Relaxed structures from a DFT study of SiH3(NEt2) adsorbed on bare monoclinic HfO2(-111)

They can include metastable forms and reference structures, such as a clean host or a free molecule. Learned potentials proposed many of the starting structures, and made any amorphous part.

A slab (C4H13Hf36NO72Si), relaxed in r2SCAN+rVV10 with the first 36 atoms held:
127
Lattice="11.8704 0 0 -4.9449 11.0328 0 0 0 30" pbc="T T F"
O 7.925 3.174 5
O 2.319 6.852 5
O -3.286 10.529 5
O 10.59 0.415 5.448
O 4.985 4.093 5.448
O -0.62 7.771 5.448
O 4.385 0.5 5.553
O -1.22 4.177 5.553
O 5.045 7.855 5.553
O 8.164 0.628 5.949
Hf 9.442 2.306 5.904
O 2.559 4.306 5.949
Hf 3.837 5.984 5.904
O -3.046 7.983 5.949
Hf -1.768 9.662 5.904
O 1.771 1.988 6.135
O 8.036 5.665 6.135
O 2.431 9.343 6.135
Hf 3.791 2.556 6.16
Hf -1.815 6.234 6.16
Hf 4.451 9.911 6.16
Hf 6.25 0.095 6.445
Hf 0.579 0.316 6.425
Hf 0.645 3.773 6.445
Hf 6.844 3.994 6.425
Hf 6.91 7.45 6.445
Hf 1.239 7.671 6.425
O 5.826 2.099 6.943
O 0.221 5.776 6.943
O 6.486 9.454 6.943
O -0.571 2.208 7.154
O 5.695 5.886 7.154
O 0.089 9.564 7.154
O 8.513 3.061 7.492
O 2.908 6.738 7.492
O -2.697 10.416 7.492
O 3.736 2.903 8.135
O -1.877 6.551 8.122
O 4.393 10.239 8.133
O 6.639 0.176 8.5
O 1.03 3.846 8.505
O 7.289 7.536 8.489
O 0.232 0.27 8.735
O 6.492 3.939 8.731
O 0.891 7.619 8.73
Hf 5.479 2.031 9.034
Hf -0.101 5.698 9.044
Hf 6.139 9.376 9.031
O 4.22 0.43 9.192
O 4.872 7.786 9.223
Hf -0.295 2.241 9.305
O -1.378 4.102 9.257
Hf 5.985 5.92 9.268
Hf 0.379 9.591 9.268
O 9.626 1.669 9.545
Hf 8.537 3.531 9.498
Hf 2.924 7.188 9.52
O -1.57 9.035 9.548
Hf -2.665 10.879 9.468
O 4.053 5.348 9.572
Hf 8.372 0.078 9.74
Hf -2.84 7.436 9.72
Hf 2.766 3.788 9.76
O 1.792 1.835 10.043
O 8.027 5.51 10.041
O 2.432 9.175 10.058
O 7.219 1.924 10.286
O 1.628 5.595 10.278
O -3.991 9.275 10.268
O -1.099 6.619 10.588
O 5.198 10.27 10.642
O 4.516 2.889 10.651
O -0.287 2.537 11.343
O 6.011 6.41 11.276
O 0.409 10.072 11.277
O 8.845 3.558 11.634
O -2.389 10.907 11.585
O 3.196 7.21 11.675
O 8.039 0 11.825
O -3.179 7.363 11.81
O 2.415 3.667 11.855
Hf 1.498 1.689 12.206
Hf 7.614 1.986 12.342
Hf 7.654 5.463 12.334
Hf 2.085 9.11 12.318
Hf -3.602 9.349 12.325
O -0.007 5.069 12.507
Hf 1.98 5.655 12.484
Hf 4.475 3.21 12.622
O 6.495 3.778 12.612
Hf -1.156 6.891 12.56
O 0.853 7.447 12.588
Hf 5.144 10.591 12.61
O 0.26 0.11 12.719
O 6.36 8.827 12.815
O 5.727 1.457 12.884
Hf -1.263 3.512 12.891
Hf 5.076 7.145 12.862
Hf -0.505 10.796 12.878
O 3.958 5.228 13.177
O -1.737 8.962 13.212
O 3.293 1.616 13.264
O 9.482 1.591 13.255
O -2.37 5.384 13.287
O 3.946 9.063 13.293
O 0.515 2.615 13.782
O 6.597 6.285 13.773
O 1.005 9.907 13.773
H -0.636 6.045 14.722
H -0.786 4.052 14.807
H 3.101 7.501 14.786
N 1.351 5.428 14.914
H 0.526 7.386 14.995
H 2.341 3.235 15.115
Si 0.878 3.624 15.068
C 0.25 6.369 15.284
H 3.325 5.019 15.465
C 2.526 5.668 15.809
C 3.011 7.104 15.803
H 3.995 7.163 16.273
H 2.349 7.796 16.325
H 0.458 3.244 16.446
C -0.181 6.342 16.744
H 2.285 5.365 16.835
H -1.054 6.986 16.863
H -0.46 5.336 17.059
H 0.595 6.714 17.412

A slab (C4H13Hf36NO72Si), relaxed in r2SCAN+rVV10 with the first 36 atoms held:
127
Lattice="11.8704 0 0 -4.9449 11.0328 0 0 0 30" pbc="T T F"
O 7.925 3.174 5
O 2.319 6.852 5
O -3.286 10.529 5
O 10.59 0.415 5.448
O 4.985 4.093 5.448
O -0.62 7.771 5.448
O 4.385 0.5 5.553
O -1.22 4.177 5.553
O 5.045 7.855 5.553
O 8.164 0.628 5.949
Hf 9.442 2.306 5.904
O 2.559 4.306 5.949
Hf 3.837 5.984 5.904
O -3.046 7.983 5.949
Hf -1.768 9.662 5.904
O 1.771 1.988 6.135
O 8.036 5.665 6.135
O 2.431 9.343 6.135
Hf 3.791 2.556 6.16
Hf -1.815 6.234 6.16
Hf 4.451 9.911 6.16
Hf 6.25 0.095 6.445
Hf 0.579 0.316 6.425
Hf 0.645 3.773 6.445
Hf 6.844 3.994 6.425
Hf 6.91 7.45 6.445
Hf 1.239 7.671 6.425
O 5.826 2.099 6.943
O 0.221 5.776 6.943
O 6.486 9.454 6.943
O -0.571 2.208 7.154
O 5.695 5.886 7.154
O 0.089 9.564 7.154
O 8.513 3.061 7.492
O 2.908 6.738 7.492
O -2.697 10.416 7.492
O 3.729 2.871 8.13
O -1.871 6.56 8.132
O 4.394 10.242 8.129
O 6.631 0.171 8.503
O 1.028 3.862 8.494
O 7.296 7.528 8.499
O 0.228 0.262 8.73
O 6.491 3.938 8.729
O 0.89 7.625 8.734
Hf 5.497 2.022 9.041
Hf -0.121 5.698 9.031
Hf 6.142 9.379 9.029
O -1.396 4.111 9.213
O 4.881 7.782 9.215
O 4.227 0.424 9.267
Hf -0.282 2.242 9.265
Hf 5.981 5.91 9.275
Hf 0.363 9.594 9.316
Hf 8.528 3.521 9.517
O 4.027 5.358 9.545
Hf 2.933 7.208 9.479
O -1.587 9.021 9.548
Hf -2.674 10.884 9.494
O 9.653 1.673 9.568
Hf 8.376 0.101 9.738
Hf 2.767 3.764 9.735
Hf -2.842 7.42 9.742
O 1.767 1.833 10.04
O 8.026 5.5 10.05
O 2.434 9.195 10.054
O 7.222 1.911 10.283
O 1.614 5.609 10.276
O -3.991 9.269 10.276
O 4.529 2.95 10.614
O -1.07 6.588 10.643
O 5.186 10.245 10.632
O -0.247 2.746 11.261
O 5.983 6.326 11.3
O 0.352 9.886 11.361
O 3.2 7.256 11.606
O -2.386 10.909 11.63
O 8.784 3.545 11.654
O 2.431 3.698 11.817
O -3.197 7.325 11.823
O 3.1 11.017 11.811
Hf 1.384 1.794 12.321
Hf 2.004 5.69 12.339
Hf 2.126 9.093 12.254
Hf -3.618 9.325 12.318
Hf 7.603 1.944 12.429
Hf 7.669 5.418 12.361
O 0.229 0.1 12.609
O 5.584 1.401 12.611
Hf 4.463 3.207 12.587
Hf -1.133 6.892 12.611
Hf 5.136 10.575 12.602
O 6.481 3.73 12.744
Hf -1.196 3.466 12.85
O 0.092 5.157 12.796
O 0.91 7.492 12.787
O 6.363 8.808 12.834
Hf 5.081 7.123 12.888
Hf -0.672 10.838 12.91
O 9.606 1.576 13.122
O 3.857 5.299 13.233
O -1.744 8.913 13.189
O 3.229 1.707 13.275
O -2.329 5.357 13.322
O 3.941 9.016 13.309
O 0.337 2.62 13.761
O 6.601 6.269 13.785
O 1.241 10.17 13.775
H 7.523 1.002 14.253
H 1.717 0.231 15.01
Si 6.243 0.329 15.008
H 5.846 1.752 15.319
H 0.095 8.845 15.303
N -0.533 10.84 15.259
H 3.675 1.731 15.583
H -1.612 9.052 15.625
C -0.624 9.465 15.841
C 2.093 0.363 16.03
C 3.564 0.744 16.025
H 2.057 10.818 16.161
H 1.498 1.161 16.477
H -3.045 10.476 16.584
H 3.929 0.819 17.056
C -0.357 9.374 17.338
H -0.309 8.322 17.623
H 0.59 9.839 17.613
H -1.149 9.834 17.93

A slab (C4H13Hf36NO72Si), relaxed in r2SCAN+rVV10 with the first 36 atoms held:
127
Lattice="11.8704 0 0 -4.9449 11.0328 0 0 0 30" pbc="T T F"
O 7.925 3.174 5
O 2.319 6.852 5
O -3.286 10.529 5
O 10.59 0.415 5.448
O 4.985 4.093 5.448
O -0.62 7.771 5.448
O 4.385 0.5 5.553
O -1.22 4.177 5.553
O 5.045 7.855 5.553
O 8.164 0.628 5.949
Hf 9.442 2.306 5.904
O 2.559 4.306 5.949
Hf 3.837 5.984 5.904
O -3.046 7.983 5.949
Hf -1.768 9.662 5.904
O 1.771 1.988 6.135
O 8.036 5.665 6.135
O 2.431 9.343 6.135
Hf 3.791 2.556 6.16
Hf -1.815 6.234 6.16
Hf 4.451 9.911 6.16
Hf 6.25 0.095 6.445
Hf 0.579 0.316 6.425
Hf 0.645 3.773 6.445
Hf 6.844 3.994 6.425
Hf 6.91 7.45 6.445
Hf 1.239 7.671 6.425
O 5.826 2.099 6.943
O 0.221 5.776 6.943
O 6.486 9.454 6.943
O -0.571 2.208 7.154
O 5.695 5.886 7.154
O 0.089 9.564 7.154
O 8.513 3.061 7.492
O 2.908 6.738 7.492
O -2.697 10.416 7.492
O 3.741 2.895 8.124
O -1.866 6.569 8.126
O 4.39 10.265 8.14
O 6.649 0.18 8.503
O 1.024 3.859 8.492
O 7.296 7.532 8.496
O 0.222 0.267 8.733
O 6.495 3.933 8.74
O 0.894 7.625 8.732
Hf 5.499 2.017 9.04
Hf -0.121 5.698 9.028
Hf 6.134 9.386 9.034
O 4.216 0.43 9.181
O -1.4 4.109 9.214
O 4.876 7.781 9.181
Hf -0.283 2.245 9.283
Hf 5.979 5.91 9.268
Hf 0.377 9.599 9.265
Hf 8.533 3.511 9.52
Hf 2.939 7.22 9.492
Hf -2.672 10.901 9.488
O 9.648 1.67 9.599
O 4.04 5.347 9.569
O -1.566 9.026 9.572
Hf 2.766 3.751 9.726
Hf -2.841 7.44 9.722
Hf 8.376 0.087 9.79
O 1.771 1.838 10.03
O 8.04 5.5 10.045
O 2.43 9.203 10.07
O 7.218 1.911 10.314
O 1.614 5.594 10.265
O -3.993 9.287 10.265
O 4.496 2.878 10.627
O -1.086 6.567 10.633
O 5.165 10.211 10.66
O -0.223 2.755 11.272
O 6.017 6.395 11.272
O 0.398 10.088 11.261
O 3.246 7.221 11.587
O -2.384 10.922 11.604
O 8.822 3.567 11.703
O 2.432 3.693 11.825
O -3.182 7.378 11.798
O 8.063 0.029 11.928
Hf 1.385 1.788 12.347
Hf 7.693 5.464 12.31
Hf 2.03 5.697 12.306
Hf 2.074 9.145 12.327
Hf -3.596 9.362 12.313
Hf 7.566 2.023 12.453
Hf 4.435 3.224 12.593
O 6.447 3.799 12.56
Hf -1.132 6.978 12.585
O 0.897 7.496 12.565
O 0.239 0.085 12.683
Hf 5.159 10.46 12.67
O 5.649 1.466 12.756
O 6.377 8.775 12.839
Hf -0.552 10.835 12.832
Hf -1.132 3.64 12.863
O 0.134 5.234 12.886
Hf 5.074 7.096 12.872
O 9.736 1.573 13.088
O 3.869 5.282 13.236
O -1.742 8.966 13.217
O 3.25 1.684 13.324
O -2.313 5.469 13.281
O 3.915 8.931 13.319
O 0.95 9.935 13.744
O 0.351 2.646 13.768
O 6.606 6.23 13.772
H 9.845 3.251 14.633
H 9.713 0.051 14.768
Si 9.638 1.661 14.783
N 7.848 1.896 14.923
H 5.401 2.881 14.932
H 7.823 4.008 14.884
H 2.489 10.878 15.108
H 6.103 0.873 15.514
C 7.458 3.211 15.53
C 7.181 0.764 15.631
C 5.959 3.381 15.731
H 5.71 4.441 15.717
H 10.43 1.719 16.042
H 7.971 3.349 16.489
H 5.605 2.941 16.664
C 7.549 0.643 17.101
H 8.625 0.515 17.234
H 2.112 10.798 17.52
H 7.236 1.509 17.686

A slab (C4H13Hf36NO72Si), relaxed in r2SCAN+rVV10 with the first 36 atoms held:
127
Lattice="11.8704 0 0 -4.9449 11.0328 0 0 0 30" pbc="T T F"
O 7.925 3.174 5
O 2.319 6.852 5
O -3.286 10.529 5
O 10.59 0.415 5.448
O 4.985 4.093 5.448
O -0.62 7.771 5.448
O 4.385 0.5 5.553
O -1.22 4.177 5.553
O 5.045 7.855 5.553
O 8.164 0.628 5.949
Hf 9.442 2.306 5.904
O 2.559 4.306 5.949
Hf 3.837 5.984 5.904
O -3.046 7.983 5.949
Hf -1.768 9.662 5.904
O 1.771 1.988 6.135
O 8.036 5.665 6.135
O 2.431 9.343 6.135
Hf 3.791 2.556 6.16
Hf -1.815 6.234 6.16
Hf 4.451 9.911 6.16
Hf 6.25 0.095 6.445
Hf 0.579 0.316 6.425
Hf 0.645 3.773 6.445
Hf 6.844 3.994 6.425
Hf 6.91 7.45 6.445
Hf 1.239 7.671 6.425
O 5.826 2.099 6.943
O 0.221 5.776 6.943
O 6.486 9.454 6.943
O -0.571 2.208 7.154
O 5.695 5.886 7.154
O 0.089 9.564 7.154
O 8.513 3.061 7.492
O 2.908 6.738 7.492
O -2.697 10.416 7.492
O 3.741 2.901 8.127
O -1.869 6.565 8.131
O 4.4 10.258 8.126
O 6.638 0.183 8.497
O 1.032 3.862 8.503
O 7.3 7.539 8.494
O 0.226 0.269 8.749
O 6.492 3.945 8.731
O 0.883 7.617 8.73
Hf 5.484 2.024 9.026
Hf -0.115 5.704 9.032
Hf 6.147 9.384 9.037
O 4.216 0.429 9.186
O -1.39 4.109 9.205
O 4.872 7.785 9.17
Hf -0.294 2.256 9.329
Hf 5.981 5.926 9.268
Hf 0.378 9.597 9.274
Hf 8.543 3.545 9.497
Hf 2.936 7.222 9.5
Hf -2.669 10.874 9.48
O 9.642 1.675 9.601
O 4.045 5.353 9.582
O -1.564 9.024 9.567
Hf 8.377 0.068 9.74
Hf 2.775 3.774 9.73
Hf -2.839 7.437 9.74
O 1.792 1.833 10.026
O 8.022 5.522 10.038
O 2.418 9.189 10.031
O 7.225 1.931 10.267
O 1.617 5.6 10.28
O -3.982 9.27 10.274
O 4.518 2.881 10.636
O -1.085 6.564 10.646
O 5.14 10.194 10.638
O -0.216 2.74 11.333
O 6.011 6.45 11.272
O 0.402 10.081 11.282
O 8.835 3.611 11.639
O 3.223 7.245 11.618
O -2.358 10.93 11.609
O 2.436 3.679 11.818
O -3.18 7.38 11.821
O 3.056 11.02 11.821
Hf 1.497 1.717 12.199
Hf 7.604 2.007 12.29
Hf 7.663 5.484 12.32
Hf 2.001 5.674 12.332
Hf 2.085 9.136 12.341
Hf -3.608 9.368 12.339
O 0.192 0.138 12.378
Hf 4.475 3.236 12.604
O 6.481 3.805 12.578
Hf -1.13 6.924 12.608
O 0.88 7.461 12.613
Hf 5.127 10.598 12.616
O 5.72 1.483 12.864
O 0.107 5.131 12.917
Hf 5.078 7.173 12.877
O 6.382 8.855 12.902
Hf -0.506 10.827 12.883
O 9.509 1.586 13.032
Hf -1.281 3.526 12.969
O 3.867 5.283 13.221
O -1.717 8.954 13.205
O 3.297 1.687 13.277
O -2.346 5.402 13.281
O 3.932 9.031 13.318
O 0.452 2.488 13.799
O 6.587 6.272 13.767
O 1.004 9.945 13.777
H 1.084 0.49 14.861
H 10.726 0.499 14.919
Si -0.041 1.547 15.112
H 8.731 1.848 15.167
N 10.414 3.063 15.207
H 0.045 4.497 15.457
H -2.222 5.749 15.518
H 8.397 3.504 15.682
C 9.111 2.672 15.775
C -0.826 4.144 16.017
C -1.713 5.329 16.384
H 0.347 1.826 16.523
H -1.093 6.106 16.838
H -0.426 3.711 16.943
H 9.395 5.059 17.115
C 9.15 2.196 17.224
H 9.807 1.333 17.336
H 8.147 1.897 17.535
H 9.493 2.971 17.91

A slab (C4H13Hf36NO72Si), relaxed in r2SCAN+rVV10 with the first 36 atoms held:
127
Lattice="11.8704 0 0 -4.9449 11.0328 0 0 0 30" pbc="T T F"
O 7.925 3.174 5
O 2.319 6.852 5
O -3.286 10.529 5
O 10.59 0.415 5.448
O 4.985 4.093 5.448
O -0.62 7.771 5.448
O 4.385 0.5 5.553
O -1.22 4.177 5.553
O 5.045 7.855 5.553
O 8.164 0.628 5.949
Hf 9.442 2.306 5.904
O 2.559 4.306 5.949
Hf 3.837 5.984 5.904
O -3.046 7.983 5.949
Hf -1.768 9.662 5.904
O 1.771 1.988 6.135
O 8.036 5.665 6.135
O 2.431 9.343 6.135
Hf 3.791 2.556 6.16
Hf -1.815 6.234 6.16
Hf 4.451 9.911 6.16
Hf 6.25 0.095 6.445
Hf 0.579 0.316 6.425
Hf 0.645 3.773 6.445
Hf 6.844 3.994 6.425
Hf 6.91 7.45 6.445
Hf 1.239 7.671 6.425
O 5.826 2.099 6.943
O 0.221 5.776 6.943
O 6.486 9.454 6.943
O -0.571 2.208 7.154
O 5.695 5.886 7.154
O 0.089 9.564 7.154
O 8.513 3.061 7.492
O 2.908 6.738 7.492
O -2.697 10.416 7.492
O 3.739 2.892 8.13
O -1.874 6.55 8.13
O 4.394 10.247 8.13
O 6.639 0.182 8.499
O 1.027 3.857 8.505
O 7.295 7.536 8.495
O 0.228 0.271 8.741
O 6.49 3.938 8.732
O 0.883 7.615 8.728
Hf 5.488 2.023 9.032
Hf -0.117 5.701 9.033
Hf 6.141 9.386 9.034
O 4.22 0.427 9.197
O 4.874 7.786 9.198
Hf -0.294 2.248 9.329
O -1.384 4.104 9.251
Hf 5.98 5.918 9.269
Hf 0.376 9.593 9.273
Hf 8.537 3.533 9.505
Hf 2.933 7.215 9.499
Hf -2.668 10.88 9.475
O 9.632 1.674 9.575
O 4.039 5.348 9.568
O -1.571 9.024 9.558
Hf 8.374 0.073 9.747
Hf 2.773 3.765 9.734
Hf -2.842 7.433 9.733
O 1.794 1.83 10.032
O 8.023 5.512 10.04
O 2.416 9.185 10.037
O 7.224 1.925 10.286
O 1.614 5.594 10.278
O -3.989 9.282 10.266
O 4.518 2.886 10.641
O -1.079 6.585 10.635
O 5.175 10.245 10.642
O 5.991 6.393 11.277
O 0.38 10.048 11.286
O -0.238 2.612 11.353
O 3.207 7.232 11.616
O -2.395 10.934 11.604
O 8.818 3.584 11.658
O 2.42 3.666 11.822
O -3.192 7.373 11.803
O 3.052 11.006 11.822
Hf 1.459 1.71 12.227
Hf 7.611 1.985 12.334
Hf 7.645 5.469 12.337
Hf 1.992 5.664 12.332
Hf 2.068 9.123 12.343
Hf -3.615 9.352 12.321
Hf 4.466 3.219 12.612
O 6.477 3.782 12.629
Hf -1.144 6.928 12.599
O 0.879 7.45 12.649
Hf 5.115 10.579 12.629
O 0.237 0.104 12.66
O 5.698 1.463 12.84
O 6.355 8.812 12.819
O 0.083 5.121 12.852
Hf 5.059 7.151 12.866
Hf -0.519 10.82 12.88
Hf -1.304 3.569 12.966
O 9.494 1.538 13.116
O 3.853 5.266 13.223
O -1.746 8.96 13.213
O 3.272 1.674 13.298
O -2.361 5.439 13.261
O 3.916 9.015 13.316
O 6.57 6.277 13.773
O 0.99 9.947 13.778
O 0.436 2.537 13.859
H 10.243 3.502 14.8
H 4.997 10.623 15.002
H 6.772 10.485 15.119
H 8.412 2.176 15.355
Si 0.375 2.065 15.453
H 1.552 1.15 15.552
C 5.875 10.77 15.676
H 8.191 0.537 16.002
N 10.942 1.124 16.049
C 8.464 1.564 16.257
H 0.533 3.248 16.323
H 5.684 8.767 16.444
C 5.679 9.79 16.826
C 9.859 1.672 16.865
H 7.724 1.933 16.97
H 10.085 2.724 17.041
H 4.733 9.952 17.341
H 6.491 9.894 17.548
H 9.862 1.179 17.845
